Relaxed structures: Im-3m V(100) on Fm-3m TiC(100)

5 cells of V(100) on 5 of TiC(100), with [021] along [01-3]; the film is strained by +2.7% and +2.7% in the plane and −2.5% along its normal. The learned potential PET-MAD placed the film on the substrate, for up to three pairs of terminations. DFT then relaxed up to 6 Å on each side of the interface, with the rest of the substrate held and the rest of the film rigid, and the same atoms of each slab alone.

The interface (C30Ti30V40), relaxed in r2SCAN+rVV10:
100
Lattice="3.0589 6.1178 0 -6.1178 3.0589 0 0 0 35.84" pbc="T T F"
C -0.001 0 6.515
C -3.06 3.059 6.515
C -0.001 3.059 6.515
C -3.06 6.118 6.515
C -0.001 6.118 6.515
Ti -1.531 1.53 6.615
Ti -4.59 4.589 6.615
Ti -1.531 4.589 6.615
Ti 1.528 4.589 6.615
Ti -1.531 7.648 6.615
Ti -0.001 0.002 8.704
C -1.531 1.529 8.688
Ti -3.06 3.061 8.704
Ti -0.001 3.061 8.704
C -4.59 4.588 8.688
C -1.531 4.588 8.688
C 1.528 4.588 8.688
Ti -3.06 6.12 8.704
Ti -0.001 6.12 8.704
C -1.531 7.647 8.688
Ti -1.531 1.532 10.849
C -3.059 3.058 10.841
C 0 3.058 10.841
Ti -4.589 4.591 10.849
Ti -1.531 4.591 10.849
Ti 1.528 4.591 10.849
C -3.059 6.117 10.841
C 0 6.117 10.841
C 3.059 6.117 10.841
Ti -1.53 7.65 10.849
Ti -0.014 0.011 12.989
C -1.528 1.521 13.013
Ti 0.008 3.048 12.991
Ti -3.057 3.061 12.98
C -4.592 4.595 13.012
C -1.53 4.589 13.027
C 1.527 4.584 13.03
Ti -3.078 6.112 12.977
Ti 0.017 6.113 12.977
C -1.531 7.644 13.03
Ti -1.534 7.638 15.038
Ti -1.558 1.53 15.138
Ti -4.576 4.571 15.14
Ti -1.522 4.6 15.059
Ti 1.533 4.58 15.14
C -3.057 3.058 15.168
C -0.017 3.066 15.192
C -3.04 6.122 15.242
C -0.022 6.105 15.223
C -3.053 9.155 15.185
Ti -0.018 0.068 17.237
Ti -0.025 2.949 17.233
Ti -3.013 3.109 17.232
C -4.588 4.577 17.342
Ti -3.172 6.055 17.344
Ti 0.09 6.065 17.316
C -1.574 1.506 17.367
C 1.551 4.572 17.625
C -1.505 4.621 18.03
C -1.348 7.999 18.65
V -2.343 1.694 19.308
V -4.352 3.981 19.323
V 0.243 4.018 19.393
V -3.437 8.079 19.443
V -1.583 6.068 19.498
V -1.985 3.83 20.648
V -0.112 1.395 20.701
V 0.542 5.691 20.832
V -3.767 6.257 20.83
V -1.307 8.114 20.883
V -2.095 1.753 22.175
V 0.251 3.555 22.214
V -4.003 4.165 22.163
V -1.578 5.963 22.264
V -3.394 8.446 22.266
V 0.073 1.469 23.632
V -1.762 3.899 23.629
V 0.689 5.757 23.681
V -3.615 6.354 23.699
V -1.13 8.192 23.688
V -1.991 1.814 25.048
V 0.456 3.649 25.048
V -3.827 4.261 25.048
V -1.379 6.096 25.048
V -3.215 8.544 25.048
V 0.149 1.508 26.535
V -4.133 2.12 26.535
V -1.686 3.955 26.535
V 0.761 5.79 26.535
V -3.522 6.402 26.535
V -1.993 1.812 28.003
V 0.454 3.648 28.003
V -3.829 4.26 28.003
V -1.382 6.095 28.003
V -3.217 8.542 28.003
V 0.148 1.504 29.271
V -4.135 2.116 29.271
V -1.688 3.951 29.271
V 0.76 5.787 29.271
V -3.523 6.398 29.271

The strained slab of Im-3m V(100) alone (V40), relaxed in r2SCAN+rVV10:
40
Lattice="3.0589 6.1178 0 -6.1178 3.0589 0 0 0 23.04" pbc="T T F"
V -2.188 1.805 6.698
V 0.259 3.64 6.698
V -4.024 4.252 6.698
V 2.706 5.476 6.698
V -1.576 6.088 6.698
V -0.046 1.5 7.929
V -1.882 3.947 7.929
V 0.565 5.782 7.929
V -3.717 6.394 7.929
V -1.27 8.23 7.929
V -2.187 1.807 9.395
V 0.261 3.642 9.395
V -4.022 4.254 9.395
V 2.708 5.478 9.395
V -1.575 6.09 9.395
V -0.043 1.502 10.846
V -1.878 3.95 10.846
V 0.569 5.785 10.846
V -3.713 6.397 10.846
V -1.266 8.232 10.846
V -2.182 1.809 12.219
V 0.265 3.645 12.219
V -4.017 4.257 12.219
V 2.712 5.48 12.219
V -1.57 6.092 12.219
V -0.042 1.503 13.706
V -1.877 3.95 13.706
V 0.57 5.786 13.706
V -3.712 6.397 13.706
V -1.265 8.233 13.706
V -2.184 1.808 15.174
V 0.263 3.643 15.174
V -4.019 4.255 15.174
V 2.71 5.479 15.174
V -1.572 6.09 15.174
V -0.043 1.499 16.442
V -1.878 3.947 16.442
V 0.569 5.782 16.442
V -3.714 6.394 16.442
V -1.266 8.229 16.442
